Relaxed point defects in CsSmSiS4 (P212121)

Each is one defect in a periodic cell, named by the atoms that it adds and removes. Nearby atoms may have rearranged, and its site needn't be the most stable one. Unless it was free, the lattice is the bulk crystal's, which may come from another functional.

One interstitial P atom (Cs12PS48Si12Sm12, net moment 1 μB), relaxed in r2SCAN+rVV10 with the lattice free:
85
Lattice="-6.4141 -6.7224 -0.0152 -19.2425 -0.0004 0.1083 -12.7282 -13.5831 -17.7717" pbc="T T T"
Cs -12.871 -13.57 -17.237
Cs -25.53 -13.527 -17.173
Cs -19.202 -13.529 -17.172
S -18.938 -16.928 -16.233
S -25.215 -16.856 -16.091
S -31.636 -16.843 -16.076
S -28.287 -15.275 -15.21
S -21.931 -15.301 -15.221
S -15.497 -15.327 -15.181
S -27.992 -11.954 -15.1
S -21.672 -11.878 -15.064
S -15.285 -11.944 -14.965
Si -20.543 -16.882 -14.869
Si -33.298 -16.871 -14.794
Si -26.894 -16.84 -14.839
Sm -17.3 -17.3 -13.972
S -18.486 -13.05 -13.858
S -31.241 -13.29 -13.815
S -24.716 -13.203 -13.831
Sm -30.06 -17.052 -13.721
Sm -23.679 -17.061 -13.702
Sm -27.35 -13.732 -12.952
Sm -21.073 -13.717 -12.972
S -19.846 -16.516 -12.9
S -26.3 -16.524 -12.82
Sm -14.551 -13.821 -12.81
S -26.255 -9.901 -12.768
Si -17.886 -13.375 -11.857
P -16.961 -15.42 -11.844
Si -30.507 -13.49 -11.82
Si -24.169 -13.481 -11.797
S -29.35 -15.265 -11.594
S -29.098 -11.929 -11.551
S -23.016 -15.268 -11.55
S -16.378 -11.955 -11.421
S -22.775 -11.91 -11.449
S -19.546 -13.416 -10.565
S -12.859 -13.437 -10.588
S -25.849 -13.467 -10.548
S -9.105 -8.643 -10.431
Cs -13.083 -10.158 -9.46
Cs -25.419 -10.136 -9.414
Cs -19.282 -10.059 -9.434
Cs -15.998 -6.763 -8.253
Cs -22.399 -6.723 -8.272
Cs -10.315 -6.648 -8.075
S -22.79 -10.152 -7.158
S -10.065 -10.173 -7.174
S -16.408 -10.086 -7.158
S -19.764 -5.008 -6.255
S -13.303 -5.021 -6.25
S -6.941 -5.025 -6.281
S -26.428 -8.404 -6.094
S -19.958 -8.407 -6.118
S -13.543 -8.41 -6.116
Si -27.589 -10.176 -5.867
Si -21.122 -10.178 -5.889
Si -14.728 -10.176 -5.9
S -10.419 -7.188 -4.863
S -23.253 -7.138 -4.894
S -16.811 -7.148 -4.913
Sm -11.549 -9.984 -4.796
Sm -24.381 -9.94 -4.803
Sm -17.949 -9.935 -4.774
Sm -20.618 -6.589 -3.996
Sm -14.19 -6.6 -3.991
Sm -7.789 -6.62 -4.044
S -15.324 -3.792 -3.874
S -8.915 -3.798 -3.879
S -21.729 -3.802 -3.823
Si -23.832 -6.851 -2.868
Si -11.022 -6.851 -2.862
Si -17.421 -6.829 -2.906
S -18.589 -5.059 -2.681
S -12.179 -5.067 -2.655
S -5.771 -5.093 -2.697
S -25.228 -8.42 -2.504
S -18.824 -8.389 -2.528
S -12.429 -8.41 -2.505
S -22.145 -6.834 -1.622
S -15.751 -6.817 -1.633
S -9.327 -6.825 -1.63
Cs -22.502 -3.45 -0.502
Cs -16.095 -3.424 -0.545
Cs -9.666 -3.444 -0.545

One interstitial O atom (Cs12OS48Si12Sm12), relaxed in r2SCAN+rVV10 with the lattice free:
85
Lattice="-6.4355 -6.7206 0.0655 -19.2078 -0.0951 0.1601 -12.7224 -13.4084 -17.5884" pbc="T T T"
Cs -25.491 -13.42 -16.964
Cs -19.263 -13.421 -16.971
Cs -12.792 -13.438 -17.013
S -18.965 -16.732 -15.851
S -31.734 -16.804 -15.76
S -25.33 -16.762 -15.832
S -15.599 -15.137 -15.002
S -28.399 -15.187 -14.908
S -22.018 -15.158 -14.945
S -15.346 -11.773 -14.884
S -21.729 -11.802 -14.842
S -28.119 -11.84 -14.712
Si -26.998 -16.748 -14.556
Si -20.622 -16.719 -14.57
Si -33.389 -16.779 -14.471
S -24.864 -13.085 -13.579
S -18.465 -13.065 -13.637
Sm -23.778 -16.959 -13.46
Sm -17.369 -16.921 -13.486
S -31.278 -13.095 -13.533
Sm -30.156 -16.993 -13.413
Sm -14.686 -13.571 -12.755
Sm -21.087 -13.596 -12.701
Sm -27.475 -13.655 -12.634
S -19.955 -9.731 -12.604
S -13.559 -9.685 -12.633
S -32.763 -16.44 -12.473
Si -24.25 -13.386 -11.569
Si -17.854 -13.358 -11.623
Si -30.656 -13.411 -11.528
S -23.078 -15.153 -11.351
S -16.678 -15.12 -11.389
S -29.491 -15.184 -11.306
S -16.454 -11.79 -11.271
S -29.25 -11.856 -11.159
S -22.851 -11.821 -11.212
S -19.52 -13.37 -10.352
S -13.112 -13.33 -10.412
S -25.911 -13.411 -10.29
Cs -12.765 -10.028 -9.261
Cs -25.55 -10.07 -9.232
Cs -19.076 -10.066 -9.247
Cs -22.337 -6.887 -8.153
Cs -15.88 -6.861 -8.157
Cs -9.439 -6.791 -8.215
S -9.873 -10.162 -7.272
S -22.689 -10.246 -7.044
S -16.222 -10.224 -7.004
S -19.463 -5.169 -6.33
S -13.194 -5.105 -6.213
S -6.713 -5.112 -6.209
S -19.836 -8.497 -6.027
S -13.356 -8.524 -5.969
Si -27.44 -10.501 -5.829
Si -21.014 -10.251 -5.782
S -26.357 -8.645 -5.846
Si -14.531 -10.278 -5.734
S -10.425 -6.969 -4.936
S -23.137 -7.269 -4.821
S -16.724 -7.227 -4.849
Sm -17.82 -10.056 -4.683
Sm -24.213 -10.035 -4.674
Sm -11.091 -9.946 -4.654
O -21.645 -4.321 -4.484
Sm -20.534 -6.527 -4.062
Sm -7.647 -6.664 -4.006
Sm -14.148 -6.629 -3.973
S -15.167 -3.853 -3.827
S -8.778 -3.875 -3.797
Si -17.366 -6.872 -2.852
Si -11.071 -6.863 -2.943
S -2.455 -2.26 -2.865
Si -23.627 -6.899 -2.778
S -5.615 -5.054 -2.716
S -18.52 -5.079 -2.646
S -18.746 -8.43 -2.478
S -12.418 -8.421 -2.528
S -12.066 -5.071 -2.504
S -24.96 -8.46 -2.319
S -9.308 -7.234 -1.693
S -21.897 -6.792 -1.604
S -15.696 -6.813 -1.575
Cs -15.998 -3.423 -0.501
Cs -9.642 -3.381 -0.505
Cs -3.579 -3.731 -0.242

One interstitial Zn atom (Cs12S48Si12Sm12Zn), relaxed in r2SCAN+rVV10 with the lattice free:
85
Lattice="-6.4255 -6.7017 -0.0113 -19.2837 0.0072 -0.063 -12.9102 -13.3767 -17.7693" pbc="T T T"
Cs -20.006 -13.367 -17.299
Cs -25.825 -13.372 -17.241
Cs -12.905 -13.331 -17.189
Zn -16.838 -13.309 -16.7
S -31.805 -16.678 -16.098
S -25.427 -16.724 -16.11
S -18.964 -16.601 -16.06
S -28.484 -15.093 -15.224
S -22.093 -15.12 -15.157
S -15.576 -15.129 -15.12
S -28.243 -11.731 -15.081
S -21.871 -11.71 -15.012
S -15.324 -11.711 -14.963
Si -33.464 -16.699 -14.823
Si -27.091 -16.657 -14.841
Si -20.62 -16.613 -14.777
S -31.388 -12.989 -13.87
S -24.973 -12.989 -13.864
S -18.549 -12.993 -13.864
Sm -30.266 -16.871 -13.719
Sm -23.868 -16.91 -13.733
Sm -17.404 -16.889 -13.7
Sm -27.595 -13.534 -12.958
Sm -14.722 -13.551 -12.867
Sm -21.176 -13.526 -12.912
S -20.009 -16.284 -12.775
S -26.457 -9.674 -12.794
S -20.061 -9.635 -12.817
Si -30.779 -13.294 -11.857
Si -24.376 -13.31 -11.851
Si -17.947 -13.303 -11.847
S -29.609 -15.062 -11.616
S -23.206 -15.08 -11.621
S -16.771 -15.07 -11.596
S -22.977 -11.75 -11.454
S -29.382 -11.733 -11.487
S -16.54 -11.748 -11.462
S -26.053 -13.33 -10.589
S -19.612 -13.309 -10.564
S -13.169 -13.324 -10.523
Cs -25.657 -10.02 -9.485
Cs -19.254 -9.998 -9.474
Cs -12.807 -9.989 -9.454
Cs -22.471 -6.786 -8.359
Cs -16.035 -6.786 -8.352
Cs -9.616 -6.783 -8.337
S -22.846 -10.174 -7.265
S -16.414 -10.164 -7.269
S -9.986 -10.173 -7.242
S -19.777 -5.056 -6.381
S -13.346 -5.048 -6.353
S -6.9 -5.018 -6.382
S -26.409 -8.435 -6.287
S -20.009 -8.424 -6.222
S -13.572 -8.403 -6.213
Si -27.6 -10.19 -6.035
Si -21.177 -10.193 -5.993
Si -14.741 -10.176 -6
S -23.301 -7.154 -5.035
S -16.868 -7.157 -5.045
S -10.424 -7.146 -5.031
Sm -24.416 -9.962 -4.912
Sm -17.977 -9.965 -4.904
Sm -11.55 -9.938 -4.88
Sm -7.756 -6.603 -4.153
Sm -20.687 -6.597 -4.124
Sm -14.23 -6.608 -4.094
S -21.788 -3.787 -4.013
S -15.37 -3.816 -3.974
S -8.92 -3.796 -3.981
Si -17.521 -6.845 -3.054
Si -23.901 -6.825 -3.021
Si -11.003 -6.829 -3.01
S -18.67 -5.068 -2.797
S -12.19 -5.072 -2.767
S -5.784 -5.06 -2.756
S -25.293 -8.393 -2.655
S -18.915 -8.401 -2.665
S -12.413 -8.379 -2.612
S -15.865 -6.836 -1.777
S -9.256 -6.825 -1.843
S -22.233 -6.79 -1.744
Cs -9.748 -3.484 -0.609
Cs -16.164 -3.413 -0.632
Cs -3.311 -3.371 -0.578

One interstitial Cl atom (ClCs12S48Si12Sm12, net moment 1 μB), relaxed in r2SCAN+rVV10 with the lattice free:
85
Lattice="-6.4248 -6.7219 0.0173 -19.2419 -0.0302 -0.0049 -12.8574 -13.3903 -17.7949" pbc="T T T"
Cl -16.488 -13.214 -17.489
Cs -25.72 -13.387 -17.165
Cs -19.678 -13.398 -17.174
Cs -13.002 -13.362 -17.138
S -31.749 -16.719 -16.004
S -25.352 -16.736 -16.049
S -18.933 -16.691 -16.006
S -28.417 -15.127 -15.157
S -22.022 -15.139 -15.116
S -15.562 -15.15 -15.043
S -28.16 -11.769 -14.999
S -21.789 -11.733 -14.998
S -15.306 -11.721 -14.881
Si -27.021 -16.691 -14.784
Si -33.407 -16.733 -14.712
Si -20.587 -16.666 -14.712
S -31.312 -13.036 -13.775
S -24.896 -13.025 -13.799
S -18.488 -13.004 -13.805
Sm -23.801 -16.933 -13.665
Sm -30.185 -16.915 -13.646
Sm -17.357 -16.911 -13.644
Sm -27.52 -13.573 -12.889
Sm -21.115 -13.544 -12.879
Sm -14.685 -13.569 -12.827
S -20.005 -9.655 -12.782
S -19.952 -16.292 -12.723
S -26.364 -9.709 -12.719
Si -30.696 -13.338 -11.767
Si -24.298 -13.337 -11.786
Si -17.893 -13.312 -11.788
S -23.127 -15.104 -11.553
S -29.521 -15.105 -11.535
S -16.725 -15.085 -11.528
S -29.297 -11.775 -11.402
S -22.904 -11.769 -11.403
S -16.495 -11.754 -11.397
S -25.972 -13.36 -10.518
S -19.566 -13.319 -10.516
S -13.116 -13.332 -10.476
Cs -12.754 -9.975 -9.462
Cs -25.562 -10.053 -9.433
Cs -19.193 -10.01 -9.447
Cs -9.56 -6.776 -8.361
Cs -22.383 -6.813 -8.316
Cs -15.979 -6.781 -8.322
S -22.756 -10.193 -7.178
S -16.352 -10.157 -7.22
S -9.907 -10.183 -7.227
S -6.817 -4.981 -6.437
S -19.659 -5.075 -6.316
S -13.251 -5.032 -6.31
S -26.287 -8.482 -6.241
S -19.919 -8.428 -6.153
S -13.504 -8.395 -6.175
Si -27.487 -10.234 -5.953
Si -14.668 -10.168 -5.975
Si -21.082 -10.199 -5.918
S -10.312 -7.182 -5.054
S -23.21 -7.157 -4.962
S -16.787 -7.153 -4.964
Sm -11.467 -9.958 -4.876
Sm -24.312 -9.992 -4.82
Sm -17.888 -9.957 -4.84
Sm -7.593 -6.55 -4.244
Sm -20.576 -6.605 -4.051
Sm -14.174 -6.572 -4.061
S -21.674 -3.804 -3.956
S -8.826 -3.822 -3.985
S -15.26 -3.788 -3.916
Si -10.989 -6.872 -3.078
Si -17.404 -6.837 -2.953
Si -23.787 -6.84 -2.937
S -5.713 -5.031 -2.75
S -18.569 -5.069 -2.717
S -12.057 -5.079 -2.745
S -25.194 -8.395 -2.588
S -18.787 -8.408 -2.572
S -12.396 -8.388 -2.638
S -9.174 -7.074 -2.01
S -22.116 -6.809 -1.674
S -15.727 -6.795 -1.699
Cs -16.125 -3.406 -0.527
Cs -9.611 -3.395 -0.548
Cs -3.329 -3.384 -0.454
